Relaxed crystal structures

Pt2TlBi (P-6m2), relaxed in r2SCAN:
{"group": "P-6m2", "cell": {"a": 4.314, "c": 5.534}, "sites": [["Pt", "2g", 0, 0, 0.2483], ["Tl", "1c", "1/3", "2/3", 0], ["Bi", "1f", "2/3", "1/3", 0.5]]}

Li2PtBi (F-43m), relaxed in r2SCAN:
{"group": "F-43m", "cell": {"a": 6.513}, "sites": [["Bi", "4a", 0, 0, 0], ["Pt", "4c", 0.25, 0.25, 0.25], ["Li", "4b", 0.5, 0.5, 0.5], ["Li", "4d", 0.75, 0.75, 0.75]]}

Li2MgBi (F-43m), relaxed in r2SCAN:
{"group": "F-43m", "cell": {"a": 7.096}, "sites": [["Bi", "4a", 0, 0, 0], ["Mg", "4c", 0.25, 0.25, 0.25], ["Li", "4b", 0.5, 0.5, 0.5], ["Li", "4d", 0.75, 0.75, 0.75]]}

Li2CaBi (Fm-3m), relaxed in r2SCAN:
{"group": "Fm-3m", "cell": {"a": 7.208}, "sites": [["Bi", "4a", 0, 0, 0], ["Ca", "4b", 0.5, 0.5, 0.5], ["Li", "8c", 0.25, 0.25, 0.25]]}

Li2YBi (Fm-3m), relaxed in r2SCAN:
{"group": "Fm-3m", "cell": {"a": 7.001}, "sites": [["Bi", "4a", 0, 0, 0], ["Y", "4b", 0.5, 0.5, 0.5], ["Li", "8c", 0.25, 0.25, 0.25]]}
